Relaxed crystal structures

In7GeCAs7S32 (P1), no spin, relaxed in r2SCAN+rVV10:
{"group": "P1", "cell": {"a": 11.368, "b": 11.372, "c": 9.136, "alpha": 89.98, "beta": 89.99, "gamma": 90.05}, "sites": [["C", "1a", 0.0019, -0.0017, -0.0011], ["In", "1a", 0.2341, -0.0008, 0.2289], ["As", "1a", 0.4949, 0.4915, 0.0039], ["As", "1a", 0.0023, 0.5081, 0.0005], ["As", "1a", 0.4978, 0.0022, 0.0027], ["As", "1a", 0.2378, 0.2488, 0.4984], ["As", "1a", 0.7518, 0.7518, 0.503], ["As", "1a", 0.2534, 0.7506, 0.4932], ["As", "1a", 0.7554, 0.2488, 0.496], ["In", "1a", 0.7658, 1.0002, 0.2304], ["In", "1a", -0.0033, 0.7645, 0.7644], ["In", "1a", 1.0009, 0.2326, 0.7729], ["Ge", "1a", 0.2469, 0.5004, 0.2521], ["In", "1a", 0.7502, 0.4996, 0.2509], ["In", "1a", 0.4996, 0.7538, 0.7525], ["In", "1a", 0.5007, 0.2497, 0.7426], ["S", "1a", 0.0803, 0.8861, 0.1054], ["S", "1a", 0.9218, 0.1102, 0.1045], ["S", "1a", 0.8897, 0.921, 0.8909], ["S", "1a", 0.1146, 0.0783, 0.8942], ["S", "1a", 0.5997, 0.3706, 0.1311], ["S", "1a", 0.3804, 0.6125, 0.1354], ["S", "1a", 0.3717, 0.3948, 0.8692], ["S", "1a", 0.6176, 0.6063, 0.8922], ["S", "1a", 0.1171, 0.3874, 0.1323], ["S", "1a", 0.8961, 0.6295, 0.1251], ["S", "1a", 0.3716, 0.8974, 0.8791], ["S", "1a", 0.6229, 0.1036, 0.8734], ["S", "1a", 0.1255, 0.6066, 0.8691], ["S", "1a", 0.8809, 0.3909, 0.892], ["S", "1a", 0.6036, 0.8776, 0.125], ["S", "1a", 0.3937, 0.1263, 0.1282], ["S", "1a", 0.3582, 0.1272, 0.6032], ["S", "1a", 0.6486, 0.8774, 0.6293], ["S", "1a", 0.1321, 0.6313, 0.3671], ["S", "1a", 0.8804, 0.3551, 0.3725], ["S", "1a", 0.141, 0.3668, 0.639], ["S", "1a", 0.8554, 0.631, 0.6349], ["S", "1a", 0.3686, 0.8555, 0.3589], ["S", "1a", 0.6363, 0.1439, 0.3639], ["S", "1a", 0.1157, 0.1503, 0.3662], ["S", "1a", 0.8781, 0.8491, 0.3726], ["S", "1a", 0.1448, 0.8735, 0.6116], ["S", "1a", 0.8493, 0.123, 0.6312], ["S", "1a", 0.3582, 0.369, 0.3714], ["S", "1a", 0.6259, 0.646, 0.3795], ["S", "1a", 0.3554, 0.6269, 0.622], ["S", "1a", 0.6466, 0.3751, 0.6152]]}

In15B2As15S62F2 (P1), relaxed in r2SCAN+rVV10:
{"group": "P1", "cell": {"a": 11.492, "b": 11.496, "c": 17.911, "alpha": 89.25, "beta": 90.69, "gamma": 89.83}, "sites": [["B", "1a", -0.0061, -0.0183, 0.0046], ["B", "1a", 0.2498, 0.4943, 0.6262], ["F", "1a", 0.0562, 0.9081, 0.0582], ["F", "1a", 0.601, 0.9437, 0.5686], ["As", "1a", 0.5006, 0.4993, 0.0018], ["As", "1a", -0.0019, 0.5051, -0.0001], ["As", "1a", 0.5012, 1.0021, -0.0033], ["As", "1a", 0.2454, 0.2401, 0.2433], ["As", "1a", 0.745, 0.751, 0.2509], ["As", "1a", 0.2329, 0.7681, 0.2357], ["As", "1a", 0.7539, 0.2494, 0.2506], ["As", "1a", 0.0015, -0.0021, 0.5034], ["As", "1a", 0.4832, 0.4854, 0.5054], ["As", "1a", 0.0179, 0.5088, 0.5049], ["As", "1a", 0.4903, 0.0126, 0.5048], ["As", "1a", 0.2361, 0.261, 0.7508], ["As", "1a", 0.7447, 0.7414, 0.7469], ["As", "1a", 0.2622, 0.73, 0.7424], ["As", "1a", 0.7609, 0.2548, 0.7569], ["In", "1a", 0.2198, 0.0309, 0.0868], ["In", "1a", 0.7607, 0.0123, 0.6369], ["In", "1a", 0.7561, 0.0049, 0.1162], ["In", "1a", 0.2486, 0.5055, 0.1264], ["In", "1a", 0.7511, 0.5019, 0.1257], ["In", "1a", 0.006, 0.2478, 0.3774], ["In", "1a", 0.9997, 0.7532, 0.3718], ["In", "1a", 0.4942, 0.2511, 0.366], ["In", "1a", 0.4953, 0.7523, 0.3736], ["In", "1a", 0.2451, -0.0018, 0.6388], ["In", "1a", 0.7512, 0.4967, 0.6201], ["In", "1a", 0.0077, 0.2286, 0.9025], ["In", "1a", -0.0043, 0.7569, 0.8757], ["In", "1a", 0.5032, 0.2545, 0.8745], ["In", "1a", 0.5018, 0.7516, 0.8769], ["S", "1a", 0.9125, 0.1049, 0.0533], ["S", "1a", 0.6033, 0.3745, 0.0665], ["S", "1a", 0.3971, 0.6256, 0.0622], ["S", "1a", 0.1005, 0.3803, 0.0653], ["S", "1a", 0.8915, 0.6283, 0.0596], ["S", "1a", 0.6023, 0.8775, 0.0622], ["S", "1a", 0.4084, 0.1322, 0.0595], ["S", "1a", 0.1119, 0.151, 0.1775], ["S", "1a", 0.3714, 0.3481, 0.1848], ["S", "1a", 0.623, 0.6469, 0.1872], ["S", "1a", 0.8695, 0.8545, 0.1904], ["S", "1a", 0.1129, 0.646, 0.1851], ["S", "1a", 0.3332, 0.8706, 0.1569], ["S", "1a", 0.6318, 0.1459, 0.1872], ["S", "1a", 0.8777, 0.3551, 0.1898], ["S", "1a", 0.3538, 0.1166, 0.3071], ["S", "1a", 0.15, 0.366, 0.3093], ["S", "1a", 0.8445, 0.6279, 0.3197], ["S", "1a", 0.6411, 0.8765, 0.3131], ["S", "1a", 0.349, 0.648, 0.2984], ["S", "1a", 0.1386, 0.8851, 0.3074], ["S", "1a", 0.8536, 0.1258, 0.319], ["S", "1a", 0.6511, 0.3721, 0.3152], ["S", "1a", 0.8775, 0.8967, 0.4394], ["S", "1a", 0.1294, 0.0991, 0.4425], ["S", "1a", 0.367, 0.3888, 0.4328], ["S", "1a", 0.6036, 0.6041, 0.4495], ["S", "1a", 0.8957, 0.3932, 0.4491], ["S", "1a", 0.1322, 0.6099, 0.4338], ["S", "1a", 0.3838, 0.8744, 0.4659], ["S", "1a", 0.6152, 0.0964, 0.4357], ["S", "1a", 0.1024, 0.8745, 0.5701], ["S", "1a", 0.8952, 0.1271, 0.5599], ["S", "1a", 0.6021, 0.3661, 0.5628], ["S", "1a", 0.3636, 0.5893, 0.575], ["S", "1a", 0.1372, 0.3993, 0.5745], ["S", "1a", 0.9, 0.626, 0.5611], ["S", "1a", 0.3947, 0.1273, 0.5729], ["S", "1a", 0.1167, 0.1488, 0.6898], ["S", "1a", 0.3429, 0.3817, 0.6813], ["S", "1a", 0.622, 0.6407, 0.6814], ["S", "1a", 0.8662, 0.8411, 0.6772], ["S", "1a", 0.1548, 0.6092, 0.6746], ["S", "1a", 0.3823, 0.8473, 0.6851], ["S", "1a", 0.6318, 0.1505, 0.6949], ["S", "1a", 0.8797, 0.3543, 0.6877], ["S", "1a", 0.3602, 0.1389, 0.8004], ["S", "1a", 0.1359, 0.3642, 0.8263], ["S", "1a", 0.8575, 0.6229, 0.8084], ["S", "1a", 0.6491, 0.87, 0.8092], ["S", "1a", 0.3622, 0.6171, 0.8159], ["S", "1a", 0.1441, 0.8537, 0.7924], ["S", "1a", 0.8568, 0.124, 0.8227], ["S", "1a", 0.6504, 0.3799, 0.8122], ["S", "1a", 0.889, 0.9033, 0.9415], ["S", "1a", 0.1237, 0.0606, 0.9543], ["S", "1a", 0.3769, 0.3975, 0.9372], ["S", "1a", 0.6261, 0.6032, 0.9406], ["S", "1a", 0.8792, 0.3942, 0.9385], ["S", "1a", 0.1232, 0.6083, 0.9381], ["S", "1a", 0.3748, 0.9006, 0.9331], ["S", "1a", 0.6266, 0.0979, 0.93]]}
